Relaxed surfaces of Ni8Si (I4/mmm)

Miller indices refer to the conventional cell with roughly a = 7.4 Å, c = 3.5 Å. A slab's termination, or an adsorbate's site, needn't be the most stable one. Unless it was free, the lattice is the bulk crystal's, which may come from another functional.

A (301) slab (40 Ni and 5 Si atoms, net moment 16.1 μB), relaxed in RPBE:
45
Lattice="7.4907 0 0 3.7454 6.5224 0 0 0 22.1861" pbc="T T F"
Ni 7.491 1.417 7.046
Ni 2.509 1.463 6.998
Ni 4.981 1.463 6.998
Ni 6.22 3.609 7.028
Ni 8.761 3.609 7.028
Ni 4.972 5.782 7.02
Ni 7.491 5.793 7.035
Ni 10.01 5.782 7.02
Si 3.745 3.6 7.078
Ni 2.48 0.004 9.044
Ni 5.01 0.004 9.044
Ni 2.513 4.366 9.048
Ni 4.978 4.366 9.048
Si 3.745 6.521 9.034
Ni 3.745 2.177 9.052
Ni 6.258 2.169 9.06
Ni 8.723 2.169 9.06
Ni 7.491 4.346 9.065
Ni 1.229 0.748 11.068
Ni 3.745 0.725 11.109
Ni 6.262 0.748 11.068
Ni 2.483 2.914 11.093
Ni 5.008 2.914 11.093
Si 7.491 2.914 11.093
Ni 3.745 5.104 11.077
Ni 6.262 5.081 11.119
Ni 8.719 5.081 11.119
Ni 2.513 1.463 13.138
Ni 4.978 1.463 13.138
Ni 7.491 1.483 13.121
Ni 3.745 3.652 13.134
Ni 6.258 3.66 13.126
Ni 8.723 3.66 13.126
Ni 5.01 5.825 13.142
Ni 9.971 5.825 13.142
Si 7.491 5.831 13.152
Si 3.745 2.229 15.108
Ni 7.491 4.412 15.14
Ni 2.519 0.047 15.166
Ni 4.972 0.047 15.166
Ni 7.491 0.036 15.151
Ni 6.22 2.22 15.158
Ni 8.761 2.22 15.158
Ni 2.509 4.366 15.188
Ni 4.981 4.366 15.188

A (301) slab with O added as an adsorbate (40 Ni, 1 O and 5 Si atoms, net moment 16.3 μB), relaxed in RPBE with the first 27 atoms held:
46
Lattice="7.4907 0 0 3.7454 6.5224 0 0 0 22.1861" pbc="T T F"
Ni 2.509 1.463 5.748
Ni 4.981 1.463 5.748
Ni 7.491 1.417 5.796
Si 3.745 3.6 5.828
Ni 6.22 3.609 5.778
Ni 8.761 3.609 5.778
Ni 4.972 5.782 5.77
Ni 7.491 5.793 5.785
Ni 10.01 5.782 5.77
Ni 2.48 0.004 7.794
Ni 5.01 0.004 7.794
Ni 3.745 2.177 7.802
Ni 6.258 2.169 7.81
Ni 8.723 2.169 7.81
Ni 7.491 4.346 7.815
Ni 2.513 4.366 7.798
Ni 4.978 4.366 7.798
Si 3.745 6.521 7.784
Ni 1.229 0.748 9.818
Ni 6.262 0.748 9.818
Ni 2.483 2.914 9.843
Ni 5.008 2.914 9.843
Si 7.491 2.914 9.843
Ni 3.745 5.104 9.827
Ni 3.745 0.725 9.859
Ni 6.262 5.081 9.869
Ni 8.719 5.081 9.869
Ni 2.517 1.441 11.912
Ni 4.978 1.471 11.868
Ni 7.498 1.493 11.858
Ni 3.75 3.659 11.9
Ni 6.254 3.668 11.877
Ni 8.712 3.675 11.888
Ni 5.012 5.822 11.903
Si 7.483 5.827 11.9
Ni 9.974 5.825 11.877
Si 3.734 2.228 13.844
Ni 4.966 0.06 13.878
Ni 7.434 0.057 13.879
Ni 6.203 2.18 13.886
Ni 8.746 2.228 13.894
Ni 9.979 4.364 13.918
Ni 2.487 0.087 14.024
Ni 7.49 4.39 13.961
Ni 4.926 4.342 14.057
O 6.243 5.105 15.116

A (301) slab with O added as an adsorbate (40 Ni, 1 O and 5 Si atoms, net moment 17.4 μB), relaxed in RPBE with the first 27 atoms held:
46
Lattice="7.4907 0 0 3.7454 6.5224 0 0 0 22.1861" pbc="T T F"
Ni 2.509 1.463 5.748
Ni 4.981 1.463 5.748
Ni 7.491 1.417 5.796
Si 3.745 3.6 5.828
Ni 6.22 3.609 5.778
Ni 8.761 3.609 5.778
Ni 4.972 5.782 5.77
Ni 7.491 5.793 5.785
Ni 10.01 5.782 5.77
Ni 2.48 0.004 7.794
Ni 5.01 0.004 7.794
Ni 3.745 2.177 7.802
Ni 6.258 2.169 7.81
Ni 8.723 2.169 7.81
Ni 7.491 4.346 7.815
Ni 2.513 4.366 7.798
Ni 4.978 4.366 7.798
Si 3.745 6.521 7.784
Ni 1.229 0.748 9.818
Ni 6.262 0.748 9.818
Ni 2.483 2.914 9.843
Ni 5.008 2.914 9.843
Si 7.491 2.914 9.843
Ni 3.745 5.104 9.827
Ni 3.745 0.725 9.859
Ni 6.262 5.081 9.869
Ni 8.719 5.081 9.869
Ni 2.5 1.459 11.865
Ni 4.964 1.482 11.932
Ni 7.481 1.49 11.867
Ni 3.756 3.64 11.932
Ni 6.258 3.656 11.88
Ni 8.728 3.662 11.859
Ni 5.015 5.81 11.892
Si 7.495 5.834 11.883
Ni 9.983 5.835 11.869
Ni 4.994 0.019 13.881
Ni 2.543 0.064 13.897
Ni 7.516 0.053 13.878
Ni 1.288 2.239 13.891
Si 3.647 2.176 13.93
Ni 7.53 4.443 13.865
Ni 9.979 4.408 13.9
Ni 6.317 2.204 13.967
Ni 5.01 4.465 14.015
O 4.788 2.806 15.029

A (301) slab with O added as an adsorbate (40 Ni, 1 O and 5 Si atoms, net moment 17.2 μB), relaxed in RPBE with the first 27 atoms held:
46
Lattice="7.4907 0 0 3.7454 6.5224 0 0 0 22.1861" pbc="T T F"
Ni 2.509 1.463 5.748
Ni 4.981 1.463 5.748
Ni 7.491 1.417 5.796
Si 3.745 3.6 5.828
Ni 6.22 3.609 5.778
Ni 8.761 3.609 5.778
Ni 4.972 5.782 5.77
Ni 7.491 5.793 5.785
Ni 10.01 5.782 5.77
Ni 2.48 0.004 7.794
Ni 5.01 0.004 7.794
Ni 3.745 2.177 7.802
Ni 6.258 2.169 7.81
Ni 8.723 2.169 7.81
Ni 7.491 4.346 7.815
Ni 2.513 4.366 7.798
Ni 4.978 4.366 7.798
Si 3.745 6.521 7.784
Ni 1.229 0.748 9.818
Ni 6.262 0.748 9.818
Ni 2.483 2.914 9.843
Ni 5.008 2.914 9.843
Si 7.491 2.914 9.843
Ni 3.745 5.104 9.827
Ni 3.745 0.725 9.859
Ni 6.262 5.081 9.869
Ni 8.719 5.081 9.869
Ni 2.523 1.465 11.926
Ni 4.977 1.462 11.894
Ni 7.508 1.486 11.87
Ni 3.741 3.648 11.888
Ni 6.258 3.654 11.858
Ni 8.72 3.653 11.871
Ni 5.029 5.829 11.894
Si 7.476 5.84 11.904
Ni 9.976 5.826 11.858
Ni 4.995 0.015 13.869
Ni 7.455 0.015 13.872
Ni 6.256 2.219 13.901
Si 3.92 2.328 13.907
Ni 5.001 4.388 13.933
Ni 7.488 4.404 13.868
Ni 9.995 4.407 13.892
Ni 2.487 0.002 13.99
Ni 8.718 2.223 13.978
O 2.814 1.645 15.006
